Relaxed structures from a DFT study of an adlayer of NH2 on Co/Si-terminated CoSi(100)

They can include metastable forms and reference structures, such as a clean host or a free molecule. Learned potentials proposed many of the starting structures, and made any amorphous part.

A slab (Co48H38N19Si48), relaxed in rev-vdW-DF2 with the first 48 atoms held:
153
Lattice="12.4992 0 0 -3.1248 9.3744 0 0 0 25" pbc="T T F"
Co 0 2.219 6
Co 6.25 2.219 6
Co 3.125 5.344 6
Co 9.374 5.344 6
Co 0 8.469 6
Co 6.25 8.469 6
Si 0.983 0 6.055
Si 7.232 0 6.055
Si 4.107 3.125 6.055
Si 10.357 3.125 6.055
Si 0.983 6.25 6.055
Si 7.232 6.25 6.055
Si 4.687 0.58 6.874
Si 10.937 0.58 6.874
Co 2.468 1.562 6.929
Co 8.718 1.562 6.929
Si 1.562 3.704 6.874
Si 7.812 3.704 6.874
Co -0.657 4.687 6.929
Co 5.593 4.687 6.929
Si -1.562 6.829 6.874
Si 4.687 6.829 6.874
Co 2.468 7.812 6.929
Co 8.718 7.812 6.929
Co 4.687 2.468 8.21
Co 10.937 2.468 8.21
Co 1.562 5.593 8.21
Co 7.812 5.593 8.21
Co -1.562 8.718 8.21
Co 4.687 8.718 8.21
Si 0.58 1.562 8.264
Si 6.829 1.562 8.264
Si 3.704 4.687 8.264
Si 9.954 4.687 8.264
Si 0.58 7.812 8.264
Si 6.829 7.812 8.264
Co 5.344 0 9.139
Co 11.594 0 9.139
Si 3.125 0.983 9.084
Si 9.374 0.983 9.084
Co 2.219 3.125 9.139
Co 8.469 3.125 9.139
Si 0 4.107 9.084
Si 6.25 4.107 9.084
Co -0.906 6.25 9.139
Co 5.344 6.25 9.139
Si 3.125 7.232 9.084
Si 9.374 7.232 9.084
Co -0.005 2.175 10.43
Co 6.206 2.207 10.388
Co 3.149 5.331 10.406
Co 9.355 5.379 10.368
Co -0.05 8.474 10.391
Co 6.263 8.468 10.42
Si 10.363 3.104 10.47
Si 0.993 6.228 10.491
Si 7.225 6.259 10.501
Si -2.164 9.338 10.545
Si 4.117 9.348 10.508
Si 4.09 3.106 10.588
Si 4.688 0.523 11.341
Co 2.5 1.496 11.35
Co 8.762 1.539 11.287
Si 1.591 3.678 11.262
Si 7.748 3.682 11.347
Co -0.572 4.609 11.252
Co 5.593 4.646 11.336
Si -1.579 6.803 11.35
Si 4.701 6.785 11.318
Co 2.526 7.729 11.283
Si 10.914 0.578 11.362
Co 8.715 7.849 11.378
Si 6.846 1.679 12.542
Si 9.999 4.779 12.462
Si 0.554 7.93 12.54
Co 1.698 5.546 12.61
Co 7.846 5.563 12.586
Si 0.592 1.512 12.674
Co 10.963 2.549 12.687
Co 4.821 8.718 12.669
Co 4.614 2.279 12.812
Si 6.922 7.721 12.819
Co -1.663 8.546 12.841
Si 3.857 4.592 13.106
Co 2.24 2.957 13.349
Co -0.671 6.016 13.392
Co 5.433 6.092 13.45
Co 2.414 9.083 13.426
Co 8.513 3.073 13.491
Co 11.539 0.073 13.583
Si 0.174 3.859 13.629
Si 9.402 1.005 13.71
Si 3.332 6.969 13.658
N 8.629 6.057 14.336
N 1.023 6.211 14.334
N 10.258 3.258 14.399
N 4.091 9.235 14.397
Si 3.263 1.23 14.529
Si 9.79 7.417 14.527
H 6.259 2.296 14.594
N 5.385 2.828 14.588
H 10.627 4.182 14.649
H 9.113 5.213 14.64
H 1.272 7.159 14.641
N 7.152 8.191 14.577
N -1.037 9.265 14.586
N 2.991 4.077 14.713
H 7.384 0.792 14.791
H 6.225 8.452 14.918
H 1.178 0.343 15.033
H 7.846 6.165 15.05
N 4.658 0.123 15.116
H -0.25 1.931 15.135
H 2.433 4.835 15.095
N -0.286 0.916 15.225
H 10.296 2.616 15.216
H 0.923 5.577 15.156
N -1.408 6.287 15.183
H 4.176 8.543 15.172
N 7.636 3.684 15.291
Si 5.978 4.578 15.278
H -0.694 8.582 15.273
H 4.862 2.467 15.397
H 7.679 7.83 15.397
H 3.504 3.672 15.492
N 0.265 3.892 15.496
N 3.483 6.918 15.517
N 9.352 1.116 15.623
H 5.356 0.588 15.709
H 1.187 8.719 15.696
H 8.348 4.196 15.828
H -1.798 5.55 15.784
H -0.673 6.706 15.763
H 7.431 2.892 15.914
H 0.948 3.23 15.858
H 3.833 6.043 15.915
H 11.512 0.773 15.958
H 8.599 1.631 16.075
H -0.569 3.837 16.086
H 2.738 7.277 16.126
H 9.566 0.309 16.213
N 6.68 6.034 16.225
N 9.341 7.873 16.241
N 3.123 1.807 16.28
H 5.976 6.762 16.372
H 2.255 2.275 16.546
H 9.517 8.823 16.558
N 5.14 4.11 16.802
H 3.256 1.04 16.947
H 9.67 7.208 16.943
H 4.524 3.313 16.983
H 7.04 5.769 17.15
H 5.188 4.73 17.604

A slab (Co48H38N19Si48), relaxed in rev-vdW-DF2 with the first 48 atoms held:
153
Lattice="12.4992 0 0 -3.1248 9.3744 0 0 0 25" pbc="T T F"
Co 0 2.219 6
Co 6.25 2.219 6
Co 3.125 5.344 6
Co 9.374 5.344 6
Co 0 8.469 6
Co 6.25 8.469 6
Si 0.983 0 6.055
Si 7.232 0 6.055
Si 4.107 3.125 6.055
Si 10.357 3.125 6.055
Si 0.983 6.25 6.055
Si 7.232 6.25 6.055
Si 4.687 0.58 6.874
Si 10.937 0.58 6.874
Co 2.468 1.562 6.929
Co 8.718 1.562 6.929
Si 1.562 3.704 6.874
Si 7.812 3.704 6.874
Co -0.657 4.687 6.929
Co 5.593 4.687 6.929
Si -1.562 6.829 6.874
Si 4.687 6.829 6.874
Co 2.468 7.812 6.929
Co 8.718 7.812 6.929
Co 4.687 2.468 8.21
Co 10.937 2.468 8.21
Co 1.562 5.593 8.21
Co 7.812 5.593 8.21
Co -1.562 8.718 8.21
Co 4.687 8.718 8.21
Si 0.58 1.562 8.264
Si 6.829 1.562 8.264
Si 3.704 4.687 8.264
Si 9.954 4.687 8.264
Si 0.58 7.812 8.264
Si 6.829 7.812 8.264
Co 5.344 0 9.139
Co 11.594 0 9.139
Si 3.125 0.983 9.084
Si 9.374 0.983 9.084
Co 2.219 3.125 9.139
Co 8.469 3.125 9.139
Si 0 4.107 9.084
Si 6.25 4.107 9.084
Co -0.906 6.25 9.139
Co 5.344 6.25 9.139
Si 3.125 7.232 9.084
Si 9.374 7.232 9.084
Co 0.019 2.192 10.435
Co 6.212 2.23 10.373
Si 10.38 3.142 10.448
Co 3.148 5.344 10.415
Co 9.347 5.39 10.393
Co -0.048 8.444 10.39
Co 6.26 8.452 10.444
Si 0.993 6.227 10.507
Si 7.221 6.273 10.531
Si 4.1 9.306 10.494
Si 4.092 3.14 10.552
Si -2.152 9.31 10.57
Co 8.736 1.556 11.171
Co -0.573 4.644 11.249
Si 4.67 0.504 11.313
Si 10.997 0.608 11.277
Co 2.492 1.482 11.344
Si 1.602 3.669 11.295
Si 7.744 3.687 11.346
Co 2.518 7.726 11.324
Co 5.575 4.687 11.405
Si -1.589 6.81 11.4
Si 4.714 6.761 11.37
Co 8.699 7.861 11.452
Si 6.842 1.651 12.491
Si 9.979 4.751 12.496
Co 4.668 2.307 12.636
Co 11.057 2.594 12.636
Co 1.679 5.534 12.648
Co 7.814 5.524 12.633
Si 0.51 7.961 12.568
Si 0.662 1.514 12.72
Co 4.748 8.607 12.718
Si 6.872 7.663 12.943
Co -1.725 8.472 13.027
Si 9.413 0.876 13.117
Si 3.848 4.642 13.061
Co 2.336 2.957 13.419
Co 2.384 9.17 13.426
Co 8.596 2.905 13.458
Co -0.781 5.909 13.493
Co 11.483 0.191 13.593
Si 0.23 3.803 13.741
Si 3.249 7.008 13.724
Co 5.474 5.996 13.828
N 0.911 6.179 14.331
N 5.391 2.617 14.446
N 10.287 3.001 14.379
N 8.545 5.968 14.421
N 4.112 9.357 14.47
H 1.136 7.128 14.639
Si 9.898 7.137 14.628
N 7.271 8.327 14.612
H 6.09 1.912 14.704
H 7.634 0.888 14.773
Si 2.948 1.308 14.765
H 10.527 3.904 14.795
N 3.164 4.136 14.761
H 8.764 5.036 14.79
N -1.245 9.278 14.818
N 4.457 0.213 15.035
Si 6.236 4.131 14.973
H 7.727 6.255 14.969
H 10.455 2.261 15.069
N 7.765 3.307 15.147
H 6.494 8.823 15.058
H 0.933 0.26 15.185
H 4.701 2.532 15.197
H 2.637 4.92 15.161
H 0.992 5.556 15.158
H 4.068 8.708 15.271
N 11.926 0.885 15.364
H -0.288 1.867 15.444
N -1.463 5.93 15.37
H 7.822 7.93 15.397
N 0.363 3.741 15.544
H 3.795 3.865 15.523
N 3.056 6.941 15.527
H -0.918 8.619 15.537
H 0.976 8.752 15.517
H 5.108 0.619 15.718
N 5.604 6.547 15.761
H 5.552 7.566 15.782
H 8.421 3.643 15.865
H 10.546 5.199 15.9
H 11.165 0.736 16.041
H 1.094 3.147 15.957
H -0.702 6.257 15.971
H 3.911 6.64 16.037
H 2.465 7.563 16.075
H -0.394 3.899 16.209
H 6.449 6.335 16.308
N 9.396 7.728 16.277
N 2.729 1.854 16.471
H 9.344 8.725 16.492
H 8.384 1.643 16.602
N 5.575 4.034 16.658
H 3.291 2.618 16.855
N 8.928 0.92 17.098
H 5.3 4.914 17.094
H 9.765 7.19 17.059
H 2.721 1.1 17.166
H 6.129 3.463 17.3
H 8.259 0.25 17.488
H 9.376 1.375 17.899
